Relaxed structures from a DFT study of one Nb atom on free-standing pristine graphene

They can include metastable forms and reference structures, such as a clean host or a free molecule. Learned potentials proposed many of the starting structures, and made any amorphous part.

A slab (C72Nb, net moment 5 μB), relaxed in r2SCAN+rVV10:
73
Lattice="14.7285 0 0 -7.3642 12.7552 0 0 0 14" pbc="T T F"
C 1.242 0.71 5.973
C 3.69 0.707 5.967
C 6.141 0.707 5.96
C 8.592 0.708 5.96
C 11.043 0.709 5.97
C 13.495 0.712 5.966
C 0.005 1.424 5.987
C 2.466 1.42 5.973
C 4.914 1.416 5.965
C 7.366 1.417 5.96
C 9.817 1.417 5.964
C 12.261 1.424 5.982
C 0.003 2.847 5.997
C 2.46 2.838 5.978
C 4.913 2.834 5.968
C 7.366 2.833 5.963
C 9.819 2.834 5.967
C 12.271 2.837 5.979
C -1.226 3.546 5.986
C 1.233 3.547 5.989
C 3.685 3.544 5.974
C 6.138 3.542 5.966
C 8.592 3.543 5.965
C 11.045 3.545 5.972
C -1.226 4.961 5.984
C 1.231 4.962 5.987
C 3.684 4.96 5.977
C 6.138 4.959 5.968
C 8.593 4.959 5.967
C 11.047 4.96 5.973
C -2.453 5.668 5.977
C 0.003 5.669 5.986
C 2.458 5.669 5.981
C 4.911 5.667 5.973
C 7.365 5.668 5.967
C 9.82 5.667 5.969
C -2.451 7.084 5.974
C 0.003 7.085 5.98
C 2.456 7.085 5.977
C 4.91 7.084 5.972
C 7.366 7.083 5.967
C 9.822 7.084 5.968
C -3.679 7.792 5.969
C -1.225 7.793 5.974
C 1.23 7.793 5.977
C 3.683 7.792 5.974
C 6.137 7.792 5.968
C 8.595 7.791 5.967
C -3.677 9.207 5.965
C -1.224 9.21 5.968
C 1.23 9.21 5.971
C 3.682 9.207 5.973
C 6.136 9.205 5.967
C 8.597 9.206 5.966
C -4.904 9.915 5.964
C -2.45 9.918 5.964
C 0.003 9.919 5.966
C 2.455 9.918 5.97
C 4.908 9.914 5.974
C 7.367 9.909 5.966
C -4.898 11.331 5.962
C -2.448 11.336 5.961
C 0.003 11.336 5.961
C 2.454 11.336 5.966
C 4.899 11.329 5.983
C 7.37 11.324 5.969
C -6.124 12.039 5.967
C -3.674 12.044 5.963
C -1.223 12.045 5.96
C 1.229 12.045 5.961
C 3.68 12.043 5.97
C 6.133 12.038 5.979
Nb 14.482 0.134 8.04

A slab (C72Nb, net moment 3 μB), relaxed in r2SCAN+rVV10:
73
Lattice="14.7285 0 0 -7.3642 12.7552 0 0 0 14" pbc="T T F"
C 1.213 0.731 5.986
C 3.671 0.721 5.968
C 6.124 0.717 5.965
C 8.576 0.717 5.964
C 11.029 0.718 5.966
C 13.482 0.72 5.972
C -0.015 1.43 5.975
C 2.443 1.431 5.976
C 4.895 1.427 5.967
C 7.349 1.426 5.964
C 9.803 1.426 5.965
C 12.256 1.428 5.967
C -0.015 2.845 5.971
C 2.442 2.846 5.973
C 4.895 2.844 5.968
C 7.349 2.843 5.965
C 9.804 2.843 5.964
C 12.258 2.844 5.966
C -1.242 3.552 5.967
C 1.213 3.553 5.973
C 3.668 3.553 5.97
C 6.122 3.551 5.967
C 8.576 3.552 5.964
C 11.031 3.551 5.964
C -1.241 4.968 5.966
C 1.213 4.969 5.971
C 3.667 4.969 5.97
C 6.121 4.967 5.968
C 8.577 4.967 5.965
C 11.033 4.967 5.964
C -2.468 5.676 5.965
C -0.014 5.676 5.968
C 2.44 5.677 5.971
C 4.894 5.675 5.97
C 7.348 5.676 5.967
C 9.806 5.674 5.965
C -2.467 7.091 5.964
C -0.013 7.094 5.966
C 2.44 7.094 5.971
C 4.893 7.091 5.973
C 7.347 7.089 5.968
C 9.808 7.09 5.966
C -3.693 7.798 5.963
C -1.24 7.802 5.964
C 1.214 7.803 5.968
C 3.666 7.801 5.973
C 6.119 7.797 5.976
C 8.578 7.793 5.967
C -3.687 9.215 5.961
C -1.238 9.219 5.964
C 1.214 9.219 5.966
C 3.665 9.219 5.971
C 6.11 9.212 5.986
C 8.581 9.208 5.969
C -4.914 9.923 5.965
C -2.464 9.928 5.963
C -0.013 9.929 5.964
C 2.439 9.929 5.967
C 4.891 9.927 5.974
C 7.344 9.922 5.981
C -4.911 11.348 5.969
C -2.464 11.345 5.966
C -0.013 11.346 5.964
C 2.438 11.347 5.966
C 4.889 11.348 5.972
C 7.342 11.351 5.965
C -6.148 12.063 5.981
C -3.688 12.059 5.967
C -1.239 12.055 5.965
C 1.212 12.056 5.964
C 3.663 12.056 5.967
C 6.107 12.063 5.979
Nb 8.324 10.781 8.039

A slab (C72Nb, net moment 3 μB), relaxed in r2SCAN+rVV10:
73
Lattice="14.7285 0 0 -7.3642 12.7552 0 0 0 14" pbc="T T F"
C 1.225 0.68 5.97
C 3.685 0.687 5.965
C 6.135 0.691 5.968
C 8.586 0.691 5.97
C 11.037 0.691 5.973
C 13.482 0.684 5.986
C -0.012 1.394 5.979
C 2.459 1.395 5.967
C 4.909 1.4 5.967
C 7.36 1.401 5.969
C 9.812 1.401 5.97
C 12.263 1.399 5.975
C -0.014 2.823 5.962
C 2.461 2.821 5.971
C 4.909 2.818 5.97
C 7.359 2.818 5.968
C 9.811 2.819 5.968
C 12.262 2.82 5.971
C -1.249 3.535 5.977
C 1.224 3.535 5.981
C 3.685 3.531 5.97
C 6.133 3.527 5.969
C 8.585 3.528 5.968
C 11.036 3.528 5.968
C -1.238 4.948 5.971
C 3.679 4.949 5.972
C 6.132 4.945 5.97
C 8.585 4.944 5.968
C 11.038 4.945 5.968
C 1.222 4.959 5.987
C -2.464 5.656 5.968
C -0.007 5.657 5.975
C 2.451 5.658 5.979
C 4.904 5.655 5.971
C 7.357 5.653 5.969
C 9.811 5.654 5.967
C -2.462 7.071 5.968
C -0.007 7.072 5.973
C 2.45 7.073 5.977
C 4.903 7.072 5.973
C 7.357 7.07 5.969
C 9.812 7.07 5.968
C -3.689 7.778 5.968
C -1.234 7.779 5.97
C 1.222 7.78 5.976
C 3.677 7.78 5.974
C 6.13 7.779 5.971
C 8.584 7.779 5.968
C -3.687 9.195 5.968
C -1.232 9.195 5.97
C 1.222 9.196 5.975
C 3.675 9.196 5.974
C 6.129 9.195 5.972
C 8.585 9.194 5.969
C -4.914 9.902 5.969
C -2.46 9.903 5.969
C -0.006 9.904 5.972
C 2.449 9.904 5.975
C 4.902 9.903 5.974
C 7.356 9.903 5.97
C -4.912 11.317 5.969
C -2.458 11.319 5.968
C -0.005 11.321 5.971
C 2.449 11.321 5.974
C 4.901 11.319 5.976
C 7.355 11.317 5.971
C -6.142 12.021 5.97
C -3.685 12.026 5.967
C -1.231 12.029 5.969
C 1.222 12.03 5.972
C 3.674 12.029 5.975
C 6.127 12.025 5.978
Nb 0.967 2.251 8.038

A slab (C72), relaxed in r2SCAN+rVV10:
72
Lattice="14.7285 0 0 -7.3642 12.7552 0 0 0 14" pbc="T T F"
C 1.23 0.707 6.992
C 3.684 0.707 7.013
C 6.139 0.707 7.029
C 8.594 0.707 7.024
C 11.049 0.707 7.004
C 13.504 0.707 6.988
C 0.002 1.415 6.982
C 2.457 1.416 6.997
C 4.911 1.416 7.02
C 7.366 1.416 7.029
C 9.821 1.415 7.014
C 12.276 1.415 6.99
C 0.002 2.833 6.972
C 2.457 2.833 6.987
C 4.912 2.833 7.013
C 7.367 2.833 7.025
C 9.822 2.833 7.011
C 12.276 2.833 6.985
C -1.225 3.541 6.973
C 1.23 3.541 6.973
C 3.684 3.541 6.996
C 6.139 3.542 7.019
C 8.594 3.541 7.019
C 11.049 3.541 6.996
C -1.225 4.958 6.974
C 1.23 4.958 6.971
C 3.685 4.959 6.991
C 6.139 4.959 7.013
C 8.594 4.959 7.016
C 11.049 4.959 6.996
C -2.453 5.667 6.986
C 0.002 5.667 6.972
C 2.457 5.667 6.98
C 4.912 5.667 7.002
C 7.366 5.667 7.016
C 9.821 5.667 7.008
C -2.453 7.085 6.994
C 0.002 7.085 6.982
C 2.457 7.085 6.985
C 4.912 7.085 7.001
C 7.367 7.085 7.013
C 9.821 7.085 7.01
C -3.68 7.793 7.007
C -1.225 7.793 6.993
C 1.23 7.793 6.987
C 3.684 7.793 6.994
C 6.139 7.793 7.008
C 8.594 7.793 7.014
C -3.68 9.211 7.014
C -1.225 9.211 7.007
C 1.23 9.21 7
C 3.685 9.211 6.999
C 6.139 9.211 7.006
C 8.594 9.211 7.013
C -4.908 9.919 7.015
C -2.453 9.919 7.016
C 0.002 9.919 7.011
C 2.457 9.919 7.004
C 4.912 9.919 7.002
C 7.366 9.919 7.008
C -4.908 11.337 7.013
C -2.453 11.336 7.023
C 0.002 11.336 7.022
C 2.457 11.336 7.011
C 4.912 11.336 7
C 7.366 11.336 7.002
C -6.135 12.045 7.003
C -3.68 12.045 7.018
C -1.225 12.045 7.027
C 1.23 12.045 7.021
C 3.684 12.045 7.005
C 6.139 12.045 6.996
